Relaxed structures: P63/mmc TaS2(0001) on Pm-3m MgAu(110)

10 cells of TaS2(0001) on 6 of MgAu(110), with [1-100] along [1-11]; the film is strained by −2.1% and −4.0% in the plane and +2.5% along its normal. The learned potential PET-MAD placed the film on the substrate, for up to three pairs of terminations. DFT then relaxed up to 6 Å on each side of the interface, with the rest of the substrate held and the rest of the film rigid, and the same atoms of each slab alone.

The interface (30 Au, 30 Mg, 40 S and 20 Ta atoms), relaxed in r2SCAN+rVV10:
120
Lattice="3.2533 4.6009 0 -13.0132 9.2018 0 0 0 34.56" pbc="T T F"
Mg -0.001 0 6.804
Mg -6.507 4.601 6.804
Mg -3.254 4.601 6.804
Mg -0.001 4.601 6.804
Mg -9.76 9.202 6.804
Mg -6.507 9.202 6.804
Au -1.626 2.298 6.968
Au -8.133 6.899 6.968
Au -4.88 6.899 6.968
Au -1.626 6.899 6.968
Au -11.386 11.5 6.968
Au -8.133 11.5 6.968
Mg -0.002 2.301 9.163
Au -4.883 4.6 9.16
Au -1.63 4.6 9.16
Au 1.623 4.6 9.16
Mg -6.508 6.902 9.163
Mg -3.255 6.902 9.163
Mg -0.002 6.902 9.163
Au -11.39 9.201 9.16
Au -8.136 9.201 9.16
Au -4.883 9.201 9.16
Mg -9.762 11.503 9.163
Mg -6.508 11.503 9.163
Mg 0 0 11.456
Au -1.627 2.3 11.456
Au 1.627 2.3 11.456
Mg -6.507 4.601 11.456
Mg -3.253 4.601 11.456
Mg 0 4.601 11.456
Au -8.133 6.901 11.456
Au -4.88 6.901 11.456
Au -1.627 6.901 11.456
Mg -9.76 9.202 11.456
Mg -6.507 9.202 11.456
Au -8.133 11.502 11.456
Mg -3.26 6.862 13.647
Mg -0.042 6.893 13.634
Mg -6.491 11.443 13.649
Mg -9.729 11.566 13.648
Mg -0.037 2.252 13.743
Mg -6.474 6.938 13.673
Au -1.646 4.517 13.9
Au -4.913 4.626 13.936
Au 1.544 4.598 13.856
Au -11.28 9.217 13.875
Au -8.222 9.2 13.873
Au -4.786 9.178 13.859
Au -1.661 6.838 15.747
Au -8.126 6.875 15.763
Au -4.823 6.924 15.848
Au -11.266 11.501 15.784
Au -8.085 11.541 15.778
Au -1.849 2.214 15.87
Mg 0.009 0.067 16.089
Mg -6.498 9.194 16.088
Mg -0.096 4.442 16.296
Mg -3.316 4.585 16.336
Mg -6.489 4.591 16.387
Mg -9.648 9.21 16.48
S -4.888 3.951 18.359
S -1.947 5.312 18.395
S -7.55 5.83 18.39
S -4.612 7.17 18.392
S -7.211 9.021 18.449
S -2.268 2.099 18.453
S 0.632 3.489 18.498
S -10.169 7.629 18.458
S -12.733 9.462 18.525
S -9.824 10.861 18.485
Ta -3.824 5.49 19.998
Ta -0.907 6.867 20.011
Ta -6.44 7.313 20.02
Ta -3.503 8.708 19.979
Ta -6.114 10.543 20.045
Ta -1.241 3.639 20.073
Ta 1.683 5.025 20.108
Ta -9.051 9.15 20.073
Ta -11.65 10.994 20.111
Ta -8.72 12.364 20.105
S -2.35 2.135 21.637
S -4.922 3.97 21.56
S -2.004 5.363 21.594
S -7.502 5.775 21.585
S -4.574 7.182 21.567
S -10.108 7.613 21.645
S -7.179 8.998 21.61
S 0.591 3.492 21.664
S -12.735 9.463 21.672
S -9.797 10.83 21.666
S -0.457 1.986 24.56
S -3.059 3.827 24.56
S -0.131 5.207 24.56
S -5.662 5.667 24.56
S -2.734 7.047 24.56
S -8.264 7.507 24.56
S -5.337 8.888 24.56
S -10.867 9.348 24.56
S -7.939 10.728 24.56
S -10.542 12.568 24.56
Ta -1.213 3.678 26.14
Ta 1.715 5.058 26.14
Ta -3.816 5.519 26.14
Ta -0.888 6.899 26.14
Ta -6.418 7.359 26.14
Ta -3.49 8.739 26.14
Ta -9.021 9.199 26.14
Ta -6.093 10.579 26.14
Ta -11.623 11.04 26.14
Ta -8.695 12.42 26.14
S -0.457 1.987 27.732
S -3.06 3.827 27.732
S -0.132 5.207 27.732
S -5.663 5.668 27.732
S -2.735 7.048 27.732
S -8.265 7.508 27.732
S -5.338 8.888 27.732
S -10.868 9.348 27.732
S -7.94 10.728 27.732
S -10.543 12.569 27.732

The strained slab of P63/mmc TaS2(0001) alone (40 S and 20 Ta atoms), relaxed in r2SCAN+rVV10:
60
Lattice="3.2533 4.6009 0 -13.0132 9.2018 0 0 0 22.4" pbc="T T F"
S -2.319 2.111 6.546
S 0.609 3.491 6.546
S -4.921 3.952 6.546
S -1.994 5.332 6.546
S -7.524 5.792 6.546
S -4.597 7.172 6.546
S -10.127 7.632 6.547
S -7.199 9.012 6.546
S -12.729 9.473 6.547
S -9.801 10.853 6.547
Ta -1.238 3.64 8.134
Ta 1.691 5.02 8.134
Ta -3.84 5.481 8.133
Ta -0.912 6.861 8.133
Ta -6.443 7.321 8.134
Ta -3.514 8.701 8.134
Ta -9.045 9.162 8.134
Ta -6.117 10.541 8.134
Ta -11.647 11.002 8.134
Ta -8.72 12.382 8.134
S -2.319 2.112 9.714
S 0.609 3.492 9.714
S -4.921 3.952 9.714
S -1.993 5.333 9.714
S -7.523 5.792 9.714
S -4.596 7.173 9.714
S -10.126 7.633 9.714
S -7.198 9.013 9.714
S -12.729 9.473 9.714
S -9.801 10.853 9.714
S -0.473 1.971 12.696
S -3.076 3.811 12.696
S -0.148 5.191 12.696
S -5.678 5.651 12.696
S -2.751 7.032 12.696
S -8.281 7.492 12.696
S -5.353 8.872 12.696
S -10.884 9.332 12.696
S -7.956 10.712 12.696
S -10.559 12.553 12.696
Ta -1.229 3.663 14.276
Ta 1.698 5.043 14.276
Ta -3.832 5.503 14.276
Ta -0.904 6.883 14.276
Ta -6.435 7.343 14.276
Ta -3.507 8.723 14.276
Ta -9.037 9.184 14.276
Ta -6.109 10.564 14.276
Ta -11.64 11.024 14.276
Ta -8.712 12.404 14.276
S -0.474 1.971 15.868
S -3.077 3.812 15.868
S -0.149 5.192 15.868
S -5.679 5.652 15.868
S -2.752 7.032 15.868
S -8.282 7.492 15.868
S -5.354 8.873 15.868
S -10.885 9.333 15.868
S -7.957 10.713 15.868
S -10.559 12.553 15.868
